Relaxed point defects in NaPN2 (I-42d)

Each is one defect in a periodic cell, named by the atoms that it adds and removes. Nearby atoms may have rearranged, and its site needn't be the most stable one. Unless it was free, the lattice is the bulk crystal's, which may come from another functional.

One interstitial Na atom (N32Na17P16, charge +1), loosely relaxed in r2SCAN+rVV10:
65
Lattice="4.9529 4.9529 -6.9474 4.9529 4.9529 6.9474 4.9529 -4.9529 -6.9474" pbc="T T T"
N 8.654 0.551 -11.239
Na 12.35 2.446 -10.446
N 10.541 1.113 -9.523
Na 7.442 -0.044 -8.744
P 9.902 2.348 -8.672
N 6.254 3.072 -7.936
N 6.19 -1.854 -7.787
N 8.692 1.737 -7.759
N 11.13 3.027 -7.85
P 7.456 2.446 -6.985
P 12.379 2.475 -6.971
P 7.393 -2.477 -6.877
Na 4.961 -0.031 -6.949
Na 9.945 4.919 -6.917
N 8.041 3.724 -6.154
N 12.966 3.796 -6.194
Na 5.016 2.909 -6.101
N 8.012 -1.226 -6.02
N 6.75 1.276 -6.043
Na 9.863 2.467 -5.251
P 7.391 0.018 -5.169
P 7.414 4.92 -5.226
P 12.372 4.958 -5.213
Na 4.912 -2.509 -5.134
N 6.181 4.233 -4.369
N 11.123 4.296 -4.394
N 8.643 5.538 -4.354
N 6.159 -0.614 -4.294
N 8.627 0.663 -4.31
Na 5.35 2.147 -4.281
N 3.693 0.587 -4.21
P 9.881 0.016 -3.473
Na 12.316 2.462 -3.491
P 4.948 4.858 -3.461
P 9.901 4.93 -3.511
P 4.918 -0.123 -3.36
Na 7.522 2.442 -3.139
N 10.533 6.181 -2.679
N 4.289 -1.406 -2.614
N 10.513 1.222 -2.559
N 4.34 3.567 -2.635
N 9.309 3.73 -2.588
N 5.538 1.067 -2.377
Na 2.525 0.001 -1.762
P 9.919 7.409 -1.82
P 9.911 2.496 -1.717
Na 7.456 4.955 -1.676
Na 7.446 -0.062 -1.644
P 4.928 2.409 -1.62
N 8.634 1.897 -0.877
N 8.708 6.814 -0.866
N 6.176 3.104 -0.831
N 3.696 1.834 -0.742
Na 9.953 0.143 -0.262
P 7.426 2.506 0.043
Na 4.976 4.911 0.145
N 1.792 1.236 0.928
N 6.814 1.292 0.94
N 8.064 3.748 0.894
N 6.856 6.232 0.921
Na 4.912 2.461 1.764
P 7.437 4.969 1.78
N 6.15 4.354 2.58
Na 7.388 2.462 3.389
N 4.309 3.708 4.317

One interstitial P atom (N32Na16P17, charge +5), loosely relaxed in r2SCAN+rVV10:
65
Lattice="4.9529 4.9529 -6.9474 4.9529 4.9529 6.9474 4.9529 -4.9529 -6.9474" pbc="T T T"
N 8.588 0.564 -11.176
P 9.865 -0.006 -10.426
N 10.5 1.072 -9.447
Na 7.447 0.01 -8.665
P 9.951 2.367 -8.605
N 6.331 3.012 -7.998
N 6.243 -1.891 -7.865
N 11.225 3.063 -7.897
N 8.777 1.783 -7.667
P 7.466 2.412 -6.982
Na 9.925 4.836 -6.752
N 13.021 3.858 -6.185
N 8.032 -1.277 -6.095
N 6.779 1.188 -6.09
Na 5.177 3.034 -6.119
N 7.94 3.641 -6.025
Na 4.899 -2.542 -5.261
Na 9.852 2.44 -5.281
P 7.443 -0.047 -5.219
P 7.38 4.93 -5.218
P 12.353 5.005 -5.235
N 11.042 4.349 -4.537
N 8.677 0.587 -4.381
N 6.213 -0.696 -4.324
N 6.181 4.288 -4.266
N 8.579 5.53 -4.316
N 3.744 0.675 -4.128
P 4.733 2.16 -3.9
Na 7.562 2.477 -3.539
Na 12.004 2.554 -3.45
P 9.889 4.921 -3.536
P 5.021 -0.24 -3.409
Na 7.401 7.374 -3.389
N 4.318 3.405 -2.752
N 5.549 1.276 -2.674
N 9.351 3.669 -2.676
N 10.531 6.141 -2.7
N 4.335 -1.373 -2.572
N 10.439 1.157 -2.499
Na 2.508 -0.016 -1.782
P 9.956 7.374 -1.828
Na 7.493 0.03 -1.722
P 9.894 2.484 -1.725
Na 7.506 4.936 -1.745
P 4.954 2.427 -1.478
N 8.625 1.969 -0.849
N 6.165 3.168 -0.801
N 8.761 6.828 -0.836
N 3.752 1.74 -0.73
Na 9.927 0.128 -0.363
Na 9.949 4.929 -0.087
P 2.434 2.414 0.038
P 7.503 7.475 -0.026
P 7.457 2.588 0.071
Na 5.01 4.96 0.245
N 1.763 1.182 0.873
N 6.839 1.358 0.933
N 8.101 3.852 0.896
N 6.901 6.35 0.99
P 7.419 5.042 1.743
Na 4.913 2.465 1.851
N 6.237 4.405 2.627
Na 7.391 2.488 3.462
P 4.938 4.935 3.48
N 4.348 3.653 4.279

One interstitial P atom (N32Na16P17, charge +3), loosely relaxed in r2SCAN+rVV10:
65
Lattice="4.9529 4.9529 -6.9474 4.9529 4.9529 6.9474 4.9529 -4.9529 -6.9474" pbc="T T T"
N 8.63 0.586 -11.181
N 10.535 1.049 -9.424
Na 7.468 0.004 -8.7
P 9.948 2.322 -8.589
N 6.322 3.022 -7.986
N 6.237 -1.882 -7.881
N 11.187 3.057 -7.848
N 8.758 1.725 -7.68
P 7.47 2.407 -6.972
P 12.458 2.555 -6.948
Na 9.954 4.878 -6.712
N 13.026 3.917 -6.246
N 8.03 -1.267 -6.083
N 6.769 1.21 -6.077
Na 5.184 3.073 -6.094
N 8.011 3.679 -6.102
Na 4.902 -2.548 -5.299
Na 9.858 2.449 -5.25
P 7.411 -0.029 -5.225
P 7.417 4.931 -5.241
P 12.382 5.016 -5.23
N 11.113 4.331 -4.476
N 8.645 5.55 -4.382
N 6.169 -0.711 -4.34
N 8.625 0.594 -4.337
N 6.187 4.307 -4.347
N 3.675 0.605 -4.045
P 4.663 2.092 -3.964
Na 7.501 2.494 -3.582
P 9.862 -0.025 -3.471
P 4.971 4.938 -3.507
P 9.898 4.92 -3.545
P 4.989 -0.27 -3.387
Na 12.027 2.551 -3.389
Na 7.402 7.357 -3.429
N 4.346 3.418 -2.762
N 5.529 1.254 -2.689
N 9.31 3.666 -2.685
N 10.522 6.12 -2.653
N 4.33 -1.425 -2.556
N 10.448 1.159 -2.524
P 9.945 7.374 -1.808
Na 2.529 -0.022 -1.727
Na 7.482 0.018 -1.699
P 9.886 2.483 -1.742
Na 7.523 4.934 -1.74
P 4.963 2.438 -1.524
N 8.645 1.958 -0.821
N 6.184 3.149 -0.822
N 8.744 6.829 -0.821
N 3.759 1.775 -0.75
Na 9.953 0.124 -0.377
Na 9.958 4.947 -0.093
P 2.444 2.442 0.028
P 7.458 2.578 0.079
Na 5.017 4.942 0.257
N 1.791 1.198 0.85
N 8.088 3.87 0.888
N 6.832 1.395 0.985
N 6.93 6.383 1.046
Na 4.899 2.477 1.842
P 7.394 5.034 1.773
N 6.164 4.38 2.57
Na 7.368 2.478 3.458
N 4.329 3.649 4.295

One interstitial P atom (N32Na16P17, charge +4, atomic moments summing to 0.7 μB), loosely relaxed in r2SCAN+rVV10:
65
Lattice="4.9529 4.9529 -6.9474 4.9529 4.9529 6.9474 4.9529 -4.9529 -6.9474" pbc="T T T"
N 8.614 0.575 -11.184
N 10.519 1.057 -9.434
Na 7.459 0.004 -8.703
P 9.943 2.341 -8.598
N 6.32 3.018 -7.989
N 6.241 -1.883 -7.878
N 11.194 3.06 -7.868
N 8.757 1.747 -7.68
P 7.464 2.407 -6.982
Na 9.943 4.857 -6.727
N 13.02 3.894 -6.223
N 8.032 -1.27 -6.091
N 6.769 1.199 -6.078
Na 5.176 3.063 -6.104
N 7.973 3.657 -6.066
Na 4.897 -2.548 -5.293
Na 9.853 2.445 -5.254
P 7.428 -0.043 -5.219
P 7.402 4.932 -5.233
P 12.366 5.015 -5.232
N 11.085 4.338 -4.498
N 8.649 0.588 -4.358
N 8.62 5.541 -4.361
N 6.188 -0.708 -4.334
N 6.193 4.298 -4.302
N 3.714 0.645 -4.088
P 4.713 2.123 -3.924
P 9.878 -0.02 -3.464
Na 7.535 2.482 -3.545
P 4.943 4.943 -3.496
P 9.896 4.917 -3.537
P 5.004 -0.26 -3.397
Na 12.02 2.548 -3.417
Na 7.4 7.363 -3.412
N 4.34 3.403 -2.763
N 5.545 1.258 -2.677
N 9.321 3.669 -2.679
N 10.524 6.127 -2.668
N 4.326 -1.402 -2.567
N 10.45 1.162 -2.516
P 9.946 7.374 -1.819
Na 2.516 -0.019 -1.745
Na 7.491 0.021 -1.705
P 9.889 2.484 -1.737
Na 7.518 4.935 -1.738
P 4.963 2.43 -1.498
N 8.643 1.962 -0.825
N 6.181 3.157 -0.816
N 8.745 6.83 -0.83
N 3.758 1.76 -0.737
Na 9.942 0.122 -0.382
Na 9.953 4.943 -0.097
P 2.438 2.432 0.03
P 7.498 7.495 -0.015
P 7.462 2.583 0.078
Na 5.015 4.953 0.25
N 1.78 1.19 0.858
N 8.094 3.868 0.89
N 6.832 1.385 0.967
N 6.913 6.374 1.023
P 7.404 5.043 1.757
Na 4.906 2.477 1.85
N 6.196 4.392 2.592
Na 7.372 2.482 3.457
N 4.334 3.652 4.288

One interstitial P atom (N32Na16P17, charge +2, atomic moments summing to 0.6 μB), loosely relaxed in r2SCAN+rVV10:
65
Lattice="4.9529 4.9529 -6.9474 4.9529 4.9529 6.9474 4.9529 -4.9529 -6.9474" pbc="T T T"
N 8.661 0.611 -11.275
P 9.887 0.034 -10.374
Na 7.452 2.446 -10.394
Na 7.056 -1.978 -9.892
N 10.552 1.259 -9.543
P 9.968 2.43 -8.607
Na 7.401 0.082 -8.378
N 6.328 3.03 -7.911
N 11.204 3.102 -7.819
N 6.124 -1.906 -7.734
N 8.785 1.816 -7.69
P 7.505 2.429 -6.92
Na 9.893 4.899 -6.762
N 13.057 3.839 -6.24
N 8.046 -1.28 -6.058
N 6.824 1.18 -6.069
N 8.01 3.662 -5.994
Na 5.258 3.023 -5.913
Na 4.937 -2.527 -5.272
P 12.403 4.969 -5.259
P 7.496 -0.024 -5.188
Na 9.967 2.432 -5.21
P 7.404 4.919 -5.141
N 3.843 0.337 -4.487
N 11.118 4.325 -4.483
N 8.732 0.611 -4.353
N 8.656 5.557 -4.319
N 6.348 -0.673 -4.182
N 6.183 4.31 -4.228
P 4.028 1.963 -4.072
P 5.028 -0.21 -3.461
Na 7.406 2.442 -3.519
P 9.93 4.918 -3.527
Na 7.489 7.366 -3.398
N 5.215 1.423 -2.894
N 9.34 3.655 -2.666
N 10.564 1.181 -2.565
N 10.585 6.12 -2.637
N 4.357 -1.266 -2.506
N 4.264 3.845 -2.431
Na 7.482 -0.079 -1.781
Na 7.477 4.913 -1.804
P 9.99 7.376 -1.791
Na 2.53 -0.004 -1.719
P 9.869 2.43 -1.743
P 4.856 2.572 -1.634
N 8.597 1.801 -0.968
N 6.193 3.037 -0.927
N 8.748 6.808 -0.883
N 3.692 1.827 -0.81
Na 9.961 0.077 -0.328
P 7.415 2.425 -0.054
Na 9.898 4.961 -0.011
P 7.518 7.468 -0.031
P 2.43 2.424 0.071
Na 5.007 4.913 0.066
N 8.046 3.698 0.728
N 1.811 1.172 0.906
N 6.799 1.271 0.875
N 6.93 6.245 0.907
P 7.404 4.877 1.61
Na 4.943 2.444 1.804
N 6.228 4.309 2.543
P 5.009 4.929 3.458
N 4.415 3.669 4.303

N in place of one Na atom (N33Na15P16, charge +2), loosely relaxed in r2SCAN+rVV10:
64
Lattice="4.9529 4.9529 -6.9474 4.9529 4.9529 6.9474 4.9529 -4.9529 -6.9474" pbc="T T T"
N 8.444 0.506 -11.048
P 9.814 -0.048 -10.355
Na 7.353 2.521 -10.291
Na 12.37 2.534 -10.284
N 10.503 1.223 -9.593
Na 7.411 0.208 -8.867
P 9.927 2.462 -8.673
N 6.503 -1.712 -8.198
N 6.249 3.01 -7.963
N 8.722 1.835 -7.776
N 11.175 3.068 -7.82
P 7.525 -2.36 -7.145
P 7.404 2.409 -7.018
Na 9.883 4.847 -6.892
N 5.154 -3.786 -6.607
N 8.011 -1.313 -6.058
N 6.78 1.18 -6.15
N 7.933 3.685 -6.112
N 12.936 3.623 -5.964
Na 4.95 2.495 -5.501
Na 9.886 2.399 -5.374
P 7.394 -0.018 -5.232
P 7.252 4.816 -5.228
P 12.318 4.854 -5.15
Na 4.825 -2.513 -4.708
N 10.925 4.323 -4.463
N 6.17 -0.648 -4.373
N 8.666 0.608 -4.428
N 5.983 4.316 -4.436
N 8.415 5.555 -4.382
N 3.725 0.633 -4.308
P 9.891 -0.012 -3.551
Na 7.391 2.451 -3.598
Na 2.607 2.551 -3.59
P 4.975 -0.011 -3.457
P 9.747 4.958 -3.542
N 10.567 1.285 -2.786
N 10.367 6.226 -2.763
N 4.34 -1.251 -2.589
N 5.661 1.183 -2.575
N 9.21 3.692 -2.569
N 4.409 3.678 -2.449
P 10.177 2.56 -1.936
Na 2.429 -0.007 -1.761
P 9.873 7.458 -1.782
P 5.047 2.394 -1.712
Na 7.397 4.988 -1.699
Na 7.582 0.037 -1.453
N 6.373 3.023 -0.891
N 8.694 6.825 -0.858
N 3.84 1.783 -0.766
N 9.398 1.817 -0.537
Na 4.933 4.87 -0.014
Na 9.917 4.866 -0.046
P 7.437 7.39 0.015
P 7.378 2.482 0.206
N 1.554 1.243 0.48
N 6.879 1.134 0.817
N 6.834 6.088 0.804
N 8.13 3.625 0.998
Na 4.889 2.395 1.809
P 7.45 4.948 1.775
N 6.186 4.28 2.567
N 4.313 3.774 4.331

N in place of one Na atom (N33Na15P16, charge -2), relaxed in r2SCAN+rVV10:
64
Lattice="4.9529 4.9529 -6.9474 4.9529 4.9529 6.9474 4.9529 -4.9529 -6.9474" pbc="T T T"
N 8.661 0.524 -11.244
N 10.517 1.202 -9.552
Na 7.396 0.038 -8.879
P 9.854 2.442 -8.719
N 6.281 -1.802 -8.062
N 8.601 1.782 -7.915
N 6.186 3.004 -7.923
N 11.069 3.079 -7.822
P 7.428 -2.241 -6.964
P 7.371 2.37 -7.012
P 12.341 2.463 -6.986
Na 9.8 4.91 -6.857
N 8.094 -0.946 -6.268
N 12.966 3.705 -6.154
N 6.66 1.218 -6.125
N 8.06 3.413 -5.998
N 6.788 -3.026 -5.764
Na 4.951 2.644 -5.425
P 7.375 0.065 -5.241
P 7.366 4.669 -5.24
P 12.402 4.918 -5.243
Na 4.793 -2.545 -5.109
Na 9.93 2.405 -5.119
N 8.632 5.441 -4.483
N 11.143 4.298 -4.394
N 6.169 -0.585 -4.347
N 8.6 0.65 -4.334
N 3.69 0.655 -4.334
N 6.267 4.162 -4.108
Na 7.377 -2.526 -3.578
P 9.856 4.901 -3.571
P 4.931 -0.003 -3.468
P 9.852 -0.01 -3.52
Na 2.481 2.471 -3.401
P 4.969 4.864 -3.436
Na 7.407 2.349 -3.304
N 4.278 -1.276 -2.654
N 10.503 1.229 -2.694
N 9.256 3.67 -2.684
N 10.436 6.165 -2.709
N 5.539 1.172 -2.503
N 4.3 3.682 -2.526
Na 7.433 4.914 -1.875
P 9.929 2.465 -1.79
P 9.862 7.41 -1.801
P 4.935 2.445 -1.669
Na 2.302 0.047 -1.546
Na 7.556 -0.047 -1.514
N 8.701 1.905 -0.878
N 6.211 3.092 -0.857
N 8.613 6.782 -0.931
N 3.715 1.894 -0.756
Na 9.881 4.887 -0.081
Na 5.008 4.996 -0.141
P 7.465 2.483 -0.004
N 1.656 0.563 0.604
N 6.789 6.182 0.847
N 6.839 1.242 0.871
N 8.064 3.724 0.884
Na 4.819 2.46 1.628
P 7.414 4.96 1.734
N 6.138 4.317 2.54
Na 7.341 2.482 3.473
N 4.283 3.677 4.255

N in place of one Na atom (N33Na15P16, charge -4), loosely relaxed in r2SCAN+rVV10:
64
Lattice="4.9529 4.9529 -6.9474 4.9529 4.9529 6.9474 4.9529 -4.9529 -6.9474" pbc="T T T"
N 8.708 0.585 -11.185
Na 7.362 -2.51 -10.28
N 10.573 1.228 -9.471
Na 7.36 -0.07 -8.749
P 9.937 2.477 -8.643
N 6.305 3.006 -8.049
N 6.07 -2.116 -7.79
N 8.713 1.837 -7.771
N 11.17 3.104 -7.779
P 7.417 2.494 -7.027
P 7.368 -2.454 -6.903
Na 9.873 0.059 -6.859
Na 9.933 4.958 -6.886
N 7.949 -1.062 -6.291
N 7.964 3.799 -6.198
N 6.713 1.336 -6.111
Na 5.187 3.394 -5.975
N 12.929 3.598 -5.943
Na 4.893 -2.686 -5.384
P 7.33 0.07 -5.294
P 7.503 5.044 -5.203
P 12.433 4.904 -5.138
Na 9.847 2.56 -4.896
N 8.914 5.627 -4.66
N 8.615 0.61 -4.453
N 6.125 -0.594 -4.405
N 3.627 0.585 -4.256
N 11.229 4.318 -4.249
N 6.339 4.388 -4.213
Na 7.397 -2.506 -3.572
P 9.847 -0.054 -3.576
P 4.929 0.006 -3.459
P 9.883 4.98 -3.516
P 5.022 4.936 -3.418
Na 7.496 2.45 -3.302
N 10.439 1.166 -2.737
N 9.117 3.966 -2.692
N 10.562 6.246 -2.712
N 4.346 -1.26 -2.576
N 4.367 3.695 -2.564
N 5.551 1.194 -2.517
P 9.926 7.434 -1.842
P 4.906 2.437 -1.673
Na 2.312 0.013 -1.555
Na 7.382 4.879 -1.628
Na 7.781 -0.135 -1.283
P 9.942 1.549 -1.168
N 8.361 2.071 -1.189
N 3.635 1.829 -0.855
N 8.711 6.864 -0.878
N 6.022 3.075 -0.669
Na 9.817 4.755 -0.437
N 10.006 0.364 -0.218
P 7.393 2.45 -0.02
P 7.458 7.401 0.038
N 6.829 6.11 0.796
N 6.891 1.19 0.92
N 8.075 3.666 0.883
N 2.007 1.503 1.21
Na 4.929 2.529 1.548
P 7.432 4.906 1.725
N 6.12 4.281 2.466
Na 7.443 2.504 3.452
N 4.269 3.63 4.172

N in place of one Na atom (N33Na15P16, charge +1, atomic moments summing to 0.7 μB), loosely relaxed in r2SCAN+rVV10:
64
Lattice="4.9529 4.9529 -6.9474 4.9529 4.9529 6.9474 4.9529 -4.9529 -6.9474" pbc="T T T"
N 8.441 0.483 -11.012
P 9.831 -0.052 -10.348
Na 12.378 2.543 -10.326
N 10.513 1.233 -9.593
Na 7.406 0.166 -8.839
P 9.925 2.461 -8.671
N 6.444 -1.747 -8.148
N 6.256 2.998 -7.991
N 8.729 1.824 -7.765
N 11.177 3.071 -7.822
P 7.485 -2.395 -7.1
P 7.405 2.42 -7.023
Na 9.908 4.852 -6.879
N 5.041 -3.883 -6.613
N 8.014 -1.293 -6.066
N 6.778 1.194 -6.145
N 7.926 3.702 -6.132
N 12.936 3.61 -5.952
Na 4.952 2.505 -5.493
Na 9.888 2.395 -5.353
P 7.227 4.874 -5.285
P 7.392 -0.015 -5.234
P 12.328 4.863 -5.153
Na 4.862 -2.531 -4.751
N 10.916 4.332 -4.492
N 6.158 -0.635 -4.374
N 8.65 0.618 -4.413
N 5.995 4.32 -4.436
N 8.419 5.579 -4.422
N 3.703 0.649 -4.28
Na 7.371 2.473 -3.609
P 9.731 4.959 -3.574
P 4.96 -0.008 -3.451
P 9.889 -0.003 -3.547
Na 2.589 2.571 -3.541
Na 12.299 7.464 -3.372
N 10.566 1.29 -2.79
N 10.357 6.214 -2.77
N 4.329 -1.259 -2.592
N 5.656 1.168 -2.555
N 9.201 3.696 -2.602
N 4.442 3.678 -2.418
P 10.105 2.538 -1.905
P 9.87 7.451 -1.794
Na 2.412 0.015 -1.708
P 5.091 2.397 -1.668
Na 7.404 4.99 -1.707
Na 7.603 0.022 -1.449
N 6.456 3 -0.906
N 8.695 6.824 -0.856
N 3.85 1.8 -0.734
N 9.216 1.88 -0.58
Na 4.959 4.851 -0.017
Na 9.922 4.863 -0.048
P 7.435 7.39 0.021
P 7.559 2.453 0.14
N 1.572 1.252 0.548
N 6.94 1.152 0.822
N 6.835 6.087 0.803
N 8.161 3.657 1.003
Na 4.936 2.392 1.735
P 7.452 4.937 1.774
N 6.174 4.283 2.56
N 4.31 3.769 4.325

N in place of one Na atom (N33Na15P16, charge -1, atomic moments summing to 0.7 μB), loosely relaxed in r2SCAN+rVV10:
64
Lattice="4.9529 4.9529 -6.9474 4.9529 4.9529 6.9474 4.9529 -4.9529 -6.9474" pbc="T T T"
N 8.66 0.538 -11.256
N 10.521 1.188 -9.564
Na 7.39 0.061 -8.91
P 9.859 2.434 -8.726
N 6.239 -1.76 -8.034
N 8.607 1.78 -7.912
N 6.189 3.023 -7.902
N 11.074 3.071 -7.834
P 7.432 -2.198 -7.036
P 7.379 2.37 -7.016
P 12.34 2.466 -6.982
Na 9.824 4.915 -6.883
N 8.099 -0.979 -6.246
N 6.682 1.217 -6.121
N 12.954 3.709 -6.142
N 8.078 3.431 -6.004
Na 4.917 2.58 -5.425
P 7.383 0.065 -5.232
P 7.394 4.609 -5.159
P 12.389 4.927 -5.242
Na 4.806 -2.51 -5.093
Na 9.938 2.406 -5.121
N 6.171 -0.608 -4.363
N 11.133 4.312 -4.381
N 8.61 5.445 -4.446
N 3.695 0.645 -4.342
N 8.602 0.651 -4.329
N 6.216 4.135 -4.154
P 4.929 -0.017 -3.477
P 9.859 0 -3.509
Na 2.477 2.47 -3.461
P 9.86 4.914 -3.544
P 4.942 4.865 -3.438
Na 7.396 2.332 -3.27
N 4.283 -1.294 -2.671
N 10.509 1.248 -2.684
N 9.236 3.682 -2.676
N 10.434 6.184 -2.699
N 5.531 1.156 -2.507
N 4.284 3.673 -2.54
P 9.905 2.474 -1.793
Na 7.427 4.922 -1.821
P 9.862 7.428 -1.785
P 4.935 2.44 -1.69
Na 2.329 0.028 -1.613
Na 7.557 -0.053 -1.504
N 8.699 1.898 -0.872
N 6.202 3.083 -0.871
N 8.619 6.793 -0.918
N 3.69 1.897 -0.785
Na 9.863 4.918 -0.06
Na 5.007 4.99 -0.131
P 7.453 2.479 -0.004
N 1.765 0.588 0.614
N 6.788 6.183 0.847
N 6.822 1.245 0.872
N 8.051 3.722 0.875
N 1.868 1.857 1.128
Na 4.842 2.465 1.652
P 7.411 4.96 1.731
N 6.141 4.328 2.552
Na 2.433 2.432 3.398
Na 7.341 2.483 3.455
N 4.289 3.694 4.271

N in place of one Na atom (N33Na15P16, charge -3, atomic moments summing to 0.7 μB), loosely relaxed in r2SCAN+rVV10:
64
Lattice="4.9529 4.9529 -6.9474 4.9529 4.9529 6.9474 4.9529 -4.9529 -6.9474" pbc="T T T"
N 8.678 0.583 -11.184
N 10.568 1.229 -9.508
Na 7.348 -0.085 -8.779
P 9.921 2.467 -8.669
N 6.266 3.056 -7.962
N 6.123 -2.065 -7.792
N 8.679 1.817 -7.828
N 11.136 3.09 -7.783
P 7.422 2.459 -7.008
Na 9.867 0.054 -6.878
Na 9.926 4.937 -6.84
N 8.009 -1.169 -6.185
N 6.742 1.251 -6.139
N 8.007 3.718 -6.129
Na 5.142 3.372 -5.951
N 12.905 3.645 -5.985
Na 4.923 -2.625 -5.28
P 7.373 0.027 -5.267
P 12.408 4.93 -5.152
P 7.497 4.984 -5.193
Na 9.865 2.55 -4.896
N 8.833 5.676 -4.596
N 6.159 -0.621 -4.38
N 8.649 0.606 -4.429
N 3.668 0.595 -4.289
N 11.18 4.358 -4.284
N 6.307 4.359 -4.232
Na 2.484 -2.47 -3.466
P 4.947 0.004 -3.469
P 9.858 4.995 -3.492
Na 12.342 2.463 -3.424
P 5 4.929 -3.429
Na 7.492 2.462 -3.339
N 10.488 1.155 -2.684
N 9.137 3.938 -2.672
N 10.548 6.26 -2.679
N 4.34 -1.259 -2.597
N 4.35 3.69 -2.571
N 5.578 1.195 -2.535
P 9.915 7.443 -1.8
P 4.926 2.44 -1.697
Na 2.407 -0.016 -1.649
Na 7.389 4.909 -1.641
Na 7.592 -0.108 -1.466
P 9.959 1.688 -1.206
N 8.358 2.009 -1.207
N 3.674 1.807 -0.867
N 8.69 6.863 -0.859
N 6.049 3.095 -0.711
Na 9.852 4.811 -0.373
N 9.913 0.568 -0.08
P 2.461 2.457 0.031
P 7.39 2.463 -0.024
P 7.429 7.412 0.035
N 8.085 3.68 0.85
N 6.812 6.131 0.832
N 6.876 1.222 0.907
N 1.935 1.333 1.038
Na 4.977 2.521 1.578
P 7.449 4.915 1.723
N 6.161 4.283 2.513
Na 2.469 2.432 3.351
P 4.92 4.897 3.402
N 4.277 3.66 4.232

N in place of one Na atom (N33Na15P16, charge +3, atomic moments summing to 0.7 μB), loosely relaxed in r2SCAN+rVV10:
64
Lattice="4.9529 4.9529 -6.9474 4.9529 4.9529 6.9474 4.9529 -4.9529 -6.9474" pbc="T T T"
N 8.73 0.592 -11.276
N 10.597 1.215 -9.565
Na 7.359 0.157 -8.921
P 9.943 2.457 -8.706
N 6.339 3.053 -7.936
N 6.085 -1.812 -7.762
N 8.735 1.793 -7.833
N 11.174 3.089 -7.826
P 7.519 -2.1 -7.23
P 7.461 2.367 -7.027
N 6.786 1.182 -6.162
N 8.081 3.593 -6.068
N 8.056 -1.25 -6.041
N 12.863 3.557 -5.855
Na 4.971 2.479 -5.339
Na 4.96 -2.446 -5.189
P 7.413 0.051 -5.192
Na 10.014 2.469 -5.187
P 12.405 4.984 -5.167
P 7.544 4.513 -4.933
N 3.746 0.608 -4.359
N 8.681 0.67 -4.409
N 8.597 5.572 -4.426
N 6.226 -0.614 -4.323
N 11.177 4.415 -4.26
N 6.203 4.181 -4.209
Na 2.552 2.481 -3.558
P 4.961 -0.023 -3.463
P 9.907 0.073 -3.503
P 9.885 5.037 -3.484
P 4.951 4.923 -3.386
Na 7.478 7.474 -3.39
Na 7.428 2.296 -3.214
N 10.523 1.388 -2.728
N 10.434 6.32 -2.71
N 4.341 -1.274 -2.619
N 9.244 3.832 -2.61
N 5.549 1.19 -2.53
N 4.281 3.716 -2.52
Na 2.413 -0.001 -1.922
P 9.839 2.534 -1.821
P 9.949 7.56 -1.759
P 4.952 2.451 -1.721
Na 7.509 -0.023 -1.561
Na 7.417 4.956 -1.582
N 8.597 1.945 -0.996
N 3.597 1.839 -0.907
N 6.127 3.072 -0.796
N 8.774 6.96 -0.779
Na 4.908 -0.006 -0.058
N 0.367 0.256 -0.049
P 7.426 2.472 -0.002
Na 9.842 4.991 0.034
P 7.417 7.397 -0.001
Na 4.951 4.951 0.068
N 1.186 0.717 0.566
N 6.856 1.183 0.828
N 6.851 6.102 0.774
N 8.059 3.667 0.896
Na 4.979 2.485 1.734
P 7.458 4.92 1.744
N 6.2 4.37 2.618
Na 7.449 2.516 3.42
N 4.347 3.824 4.349

Na in place of one N atom (N31Na17P16, charge +2), loosely relaxed in r2SCAN+rVV10:
64
Lattice="4.9529 4.9529 -6.9474 4.9529 4.9529 6.9474 4.9529 -4.9529 -6.9474" pbc="T T T"
N 8.634 0.699 -11.275
P 9.895 0.078 -10.436
Na 7.384 2.483 -10.215
N 10.566 1.315 -9.616
P 9.968 2.515 -8.662
Na 7.46 -0.073 -8.598
N 6.264 3.071 -7.886
N 8.735 1.844 -7.822
N 11.214 3.118 -7.809
N 6.121 -2.022 -7.631
P 7.477 2.458 -6.983
Na 4.993 -0.019 -6.918
Na 5.225 -3.727 -6.084
N 6.856 1.242 -6.082
N 8.103 3.721 -6.119
N 8.102 -1.235 -6.05
N 13.05 3.731 -6.048
Na 9.953 2.467 -5.286
P 7.478 0.025 -5.182
Na 4.993 2.502 -5.246
P 7.529 4.948 -5.235
P 12.373 4.966 -5.213
Na 4.634 -2.141 -4.623
N 6.126 4.497 -4.525
N 3.782 0.612 -4.375
N 11.16 4.285 -4.359
N 6.267 -0.588 -4.278
N 8.734 0.638 -4.34
N 8.694 5.555 -4.304
Na 7.46 2.551 -3.562
P 9.955 4.893 -3.462
P 5.005 0.077 -3.45
Na 7.492 7.423 -3.442
N 5.619 1.334 -2.644
N 9.334 3.671 -2.574
N 4.379 3.764 -2.64
N 10.577 6.098 -2.572
N 4.391 -1.158 -2.539
N 10.566 1.165 -2.545
Na 7.383 0.001 -1.954
Na 2.537 0.008 -1.772
P 4.999 2.539 -1.753
P 9.959 7.356 -1.77
P 9.894 2.402 -1.726
Na 7.468 4.985 -1.673
N 8.631 1.781 -0.889
N 3.739 1.877 -0.908
N 6.206 3.147 -0.859
N 8.733 6.825 -0.844
Na 5.003 0.019 -0.061
P 2.572 2.484 0.024
P 7.42 2.469 -0.004
P 7.484 7.441 0.017
Na 5.004 4.964 0.066
N 8.097 3.704 0.831
N 6.786 1.241 0.866
N 6.86 6.194 0.865
P 7.485 4.947 1.712
Na 5.001 2.465 1.79
N 6.261 4.319 2.591
P 5.015 4.92 3.446
Na 7.468 7.401 3.408
N 4.391 3.636 4.266
Na 4.619 4.62 6.341
